Relaxed structures: Pm-3m Ca3BiN(110) on R-3c AlF3(10-14)

1 cell of Ca3BiN(110) on 1 of AlF3(10-14), with [001] along [1-210]; the film is strained by +0.4% and −1.7% in the plane and +0.5% along its normal. The learned potential PET-MAD placed the film on the substrate, for up to three pairs of terminations. DFT then relaxed up to 6 Å on each side of the interface, with the rest of the substrate held and the rest of the film rigid, and the same atoms of each slab alone.

The interface (16 Al, 7 Bi, 21 Ca, 48 F and 7 N atoms), relaxed in r2SCAN+rVV10:
99
Lattice="4.7951 0 0 0 6.9255 0 0 0 57.6" pbc="T T F"
F 3.118 4.708 6.638
F 1.64 1.26 6.659
Al 2.352 1.037 8.127
Al 2.439 4.495 8.123
F 2.897 2.757 8.227
F 1.907 6.22 8.225
F 3.873 0.62 8.986
F 0.923 4.078 8.986
F 1.403 1.332 9.595
F 3.395 4.795 9.586
Al 4.773 0.869 10.553
F 4.292 2.608 10.574
Al 0.021 4.331 10.551
F 0.5 6.071 10.573
F 3.322 0.449 11.518
F 1.47 3.911 11.52
F 0.932 1.129 12.07
F 3.861 4.591 12.068
Al 2.398 0.713 13.047
F 2.882 2.445 13.047
Al 2.398 4.176 13.047
F 1.913 5.907 13.047
F 3.839 0.306 14.042
F 0.957 3.769 14.042
F 1.441 0.977 14.546
F 3.354 4.44 14.546
Al 0 0.571 15.542
F 4.311 2.302 15.542
Al 0 4.033 15.542
F 0.484 5.765 15.542
F 3.354 0.164 16.537
F 1.441 3.627 16.537
F 0.957 0.835 17.041
F 3.839 4.298 17.041
Al 2.398 0.428 18.036
F 2.882 2.159 18.036
Al 2.398 3.891 18.036
F 1.913 5.622 18.036
F 3.839 0.021 19.031
F 0.957 3.484 19.031
F 1.441 0.692 19.535
F 3.354 4.155 19.535
Al 0 0.285 20.53
F 4.311 2.017 20.53
Al 0 3.748 20.53
F 0.484 5.479 20.53
F 1.479 3.34 21.474
F 3.346 6.802 21.53
F 0.965 0.539 22.045
F 3.869 4.012 22.052
F 2.891 1.867 23.029
Al 2.404 3.591 22.979
F 1.899 5.308 23.042
Al 2.397 0.123 23.076
F 0.916 3.102 23.878
F 3.878 6.647 23.974
F 1.385 0.404 24.592
F 3.277 3.845 24.562
Al 0.017 3.397 25.329
F 4.156 1.744 25.506
F 0.461 5.085 25.459
Al 4.739 6.792 25.646
F 3.186 6.461 26.3
F 1.164 3.004 26.541
Ca 2.816 1.554 27.466
Bi 0.548 6.901 28.732
Ca 0.649 3.563 28.794
N 3.106 3.276 28.898
Ca 3.04 5.22 30.35
Ca 3.08 1.762 30.641
N 3.059 6.863 32.235
Bi 0.672 3.442 32.253
Ca 0.663 6.842 32.257
Ca 3.066 1.669 33.966
Ca 3.066 5.132 33.966
Ca 0.668 3.401 35.698
N 3.066 3.401 35.698
Bi 0.668 6.863 35.698
Ca 3.066 1.669 37.43
Ca 3.066 5.132 37.43
Bi 0.668 3.401 39.162
Ca 0.668 6.863 39.162
N 3.066 6.863 39.162
Ca 3.066 1.669 40.894
Ca 3.066 5.132 40.894
Ca 0.668 3.401 42.627
N 3.066 3.401 42.627
Bi 0.668 6.863 42.627
Ca 3.066 1.669 44.359
Ca 3.066 5.132 44.359
N 3.065 6.859 46.049
Bi 0.667 3.453 46.061
Ca 0.669 6.844 46.07
Ca 3.067 1.746 47.673
Ca 3.068 5.22 47.948
Bi 0.67 0.01 49.486
N 3.064 3.233 49.514
Ca 0.669 3.584 49.564
Ca 3.065 1.494 50.868

The strained slab of Pm-3m Ca3BiN(110) alone (7 Bi, 21 Ca and 7 N atoms), relaxed in r2SCAN+rVV10:
35
Lattice="4.7951 0 0 0 6.9255 0 0 0 38.4" pbc="T T F"
Ca 3.11 1.504 7.499
N 3.111 3.25 8.846
Ca 0.712 3.6 8.803
Bi 0.713 0.04 8.852
Ca 3.111 5.253 10.415
Ca 3.11 1.776 10.682
Bi 0.713 3.485 12.271
Ca 0.713 6.879 12.291
N 3.111 6.893 12.284
Ca 3.111 1.702 14.004
Ca 3.111 5.165 14.004
Ca 0.713 3.433 15.736
N 3.111 3.433 15.736
Bi 0.713 6.896 15.736
Ca 3.111 1.702 17.468
Ca 3.111 5.165 17.468
Bi 0.713 3.433 19.2
Ca 0.713 6.896 19.2
N 3.111 6.896 19.2
Ca 3.111 1.702 20.933
Ca 3.111 5.165 20.933
Ca 0.713 3.433 22.665
N 3.111 3.433 22.665
Bi 0.713 6.896 22.665
Ca 3.111 1.702 24.397
Ca 3.111 5.165 24.397
Bi 0.711 3.486 26.099
Ca 0.714 6.877 26.108
N 3.109 6.892 26.087
Ca 3.112 1.779 27.711
Ca 3.113 5.253 27.986
Bi 0.714 0.043 29.524
N 3.109 3.266 29.552
Ca 0.714 3.617 29.602
Ca 3.11 1.527 30.907

The interface (16 Al, 7 Bi, 21 Ca, 48 F and 7 N atoms), relaxed in r2SCAN+rVV10:
99
Lattice="4.7951 0 0 0 6.9255 0 0 0 60.48" pbc="T T F"
F 2.07 1.108 7.625
F 3.202 4.782 7.861
Al 2.38 1 9.235
Al 2.411 4.502 9.292
F 2.834 2.754 9.355
F 1.82 6.205 9.375
F 3.875 0.606 10.13
F 0.88 4.073 10.129
F 1.381 1.327 10.682
F 3.361 4.785 10.761
Al 4.777 0.862 11.694
F 4.283 2.594 11.713
Al 0.012 4.321 11.705
F 0.49 6.06 11.727
F 3.314 0.455 12.662
F 1.481 3.909 12.663
F 0.957 1.135 13.192
F 3.853 4.587 13.218
Al 2.398 0.713 14.198
F 2.882 2.445 14.198
Al 2.398 4.176 14.198
F 1.913 5.907 14.198
F 3.839 0.306 15.193
F 0.957 3.769 15.193
F 1.441 0.977 15.697
F 3.354 4.44 15.697
Al 0 0.571 16.692
F 4.311 2.302 16.692
Al 0 4.033 16.692
F 0.484 5.765 16.692
F 3.354 0.164 17.688
F 1.441 3.627 17.688
F 0.957 0.835 18.192
F 3.839 4.298 18.192
Al 2.398 0.428 19.187
F 2.882 2.159 19.187
Al 2.398 3.891 19.187
F 1.913 5.622 19.187
F 3.839 0.021 20.182
F 0.957 3.484 20.182
F 1.441 0.692 20.686
F 3.354 4.155 20.686
Al 0 0.285 21.681
F 4.311 2.017 21.681
Al 0 3.748 21.681
F 0.484 5.479 21.681
F 1.452 3.345 22.657
F 3.344 6.791 22.655
F 0.932 0.544 23.204
F 3.813 4.008 23.184
Al 2.407 0.132 24.139
F 2.873 1.853 24.168
Al 2.366 3.593 24.214
F 1.898 5.346 24.183
F 0.836 3.225 25.06
F 3.838 6.579 25.156
F 1.532 0.394 25.713
F 3.313 3.843 25.735
Al 0.07 6.911 26.547
F 4.115 1.625 26.577
F 0.385 5.17 26.701
Al 0 3.378 26.756
F 1.516 2.747 27.273
F 0.395 0.198 28.198
Ca 2.256 1.639 29.056
Bi 4.606 3.388 30.146
Ca 4.696 6.674 30.429
N 2.329 0.019 30.588
Ca 2.276 5.001 31.928
Ca 2.298 1.546 32.273
N 2.267 3.395 33.834
Ca 4.668 3.429 33.873
Bi 4.679 6.823 33.875
Ca 2.271 1.673 35.577
Ca 2.271 5.136 35.577
Bi 4.669 3.404 37.309
N 2.271 6.867 37.309
Ca 4.669 6.867 37.309
Ca 2.271 1.673 39.041
Ca 2.271 5.136 39.041
N 2.271 3.404 40.774
Ca 4.669 3.404 40.774
Bi 4.669 6.867 40.774
Ca 2.271 1.673 42.506
Ca 2.271 5.136 42.506
Bi 4.669 3.404 44.238
N 2.271 6.867 44.238
Ca 4.669 6.867 44.238
Ca 2.271 1.673 45.97
Ca 2.271 5.136 45.97
N 2.27 3.408 47.66
Ca 4.67 3.424 47.681
Bi 4.667 6.814 47.672
Ca 2.273 1.596 49.284
Ca 2.274 5.047 49.56
N 2.27 0.109 51.125
Bi 4.67 3.332 51.097
Ca 4.67 6.684 51.175
Ca 2.271 1.848 52.48

The interface (16 Al, 7 Bi, 21 Ca, 48 F and 7 N atoms), relaxed in r2SCAN+rVV10:
99
Lattice="4.7951 0 0 0 6.9255 0 0 0 60.48" pbc="T T F"
F 1.798 1.222 7.345
F 2.829 4.644 7.282
Al 2.382 1.036 8.868
Al 2.395 4.487 8.853
F 2.905 2.762 8.986
F 1.914 6.228 8.989
F 3.902 0.614 9.718
F 0.896 4.067 9.72
F 1.41 1.339 10.326
F 3.389 4.794 10.3
Al 4.785 0.865 11.287
F 4.296 2.599 11.317
Al 0.007 4.33 11.282
F 0.505 6.067 11.305
F 3.327 0.437 12.25
F 1.463 3.915 12.257
F 0.936 1.125 12.801
F 3.845 4.593 12.792
Al 2.398 0.713 13.779
F 2.882 2.445 13.779
Al 2.398 4.176 13.779
F 1.913 5.907 13.779
F 3.839 0.306 14.774
F 0.957 3.769 14.774
F 1.441 0.977 15.278
F 3.354 4.44 15.278
Al 0 0.571 16.273
F 4.311 2.302 16.273
Al 0 4.033 16.273
F 0.484 5.765 16.273
F 3.354 0.164 17.268
F 1.441 3.627 17.268
F 0.957 0.835 17.772
F 3.839 4.298 17.772
Al 2.398 0.428 18.767
F 2.882 2.159 18.767
Al 2.398 3.891 18.767
F 1.913 5.622 18.767
F 3.839 0.021 19.763
F 0.957 3.484 19.763
F 1.441 0.692 20.267
F 3.354 4.155 20.267
Al 0 0.285 21.262
F 4.311 2.017 21.262
Al 0 3.748 21.262
F 0.484 5.479 21.262
F 1.452 3.329 22.234
F 3.344 6.807 22.237
F 0.982 0.546 22.765
F 3.863 4.006 22.785
Al 2.388 3.594 23.719
F 1.923 5.315 23.747
Al 2.429 0.129 23.794
F 2.899 1.883 23.764
F 3.96 6.688 24.64
F 0.957 3.116 24.735
F 1.483 0.382 25.315
F 3.264 3.856 25.292
Al 4.726 3.449 26.127
F 0.681 5.087 26.157
F 4.41 1.708 26.281
Al 0.001 6.842 26.336
F 3.28 6.21 26.852
F 4.397 3.661 27.777
Ca 2.535 5.101 28.631
Bi 0.185 6.851 29.722
Ca 0.094 3.211 30.006
N 2.461 3.481 30.163
Ca 2.514 1.538 31.503
Ca 2.492 5.008 31.848
Ca 0.122 6.891 33.448
N 2.524 6.857 33.41
Bi 0.112 3.36 33.451
Ca 2.519 1.672 35.152
Ca 2.519 5.135 35.152
Ca 0.121 3.403 36.885
N 2.519 3.403 36.885
Bi 0.121 6.866 36.885
Ca 2.519 1.672 38.617
Ca 2.519 5.135 38.617
Bi 0.121 3.403 40.349
Ca 0.121 6.866 40.349
N 2.519 6.866 40.349
Ca 2.519 1.672 42.081
Ca 2.519 5.135 42.081
Ca 0.121 3.403 43.813
N 2.519 3.403 43.813
Bi 0.121 6.866 43.813
Ca 2.519 1.672 45.545
Ca 2.519 5.135 45.545
Bi 0.12 3.35 47.248
N 2.518 6.87 47.236
Ca 0.122 6.885 47.257
Ca 2.52 5.058 48.859
Ca 2.521 1.583 49.135
N 2.517 3.571 50.7
Bi 0.123 6.794 50.672
Ca 0.122 3.22 50.75
Ca 2.518 5.309 52.055
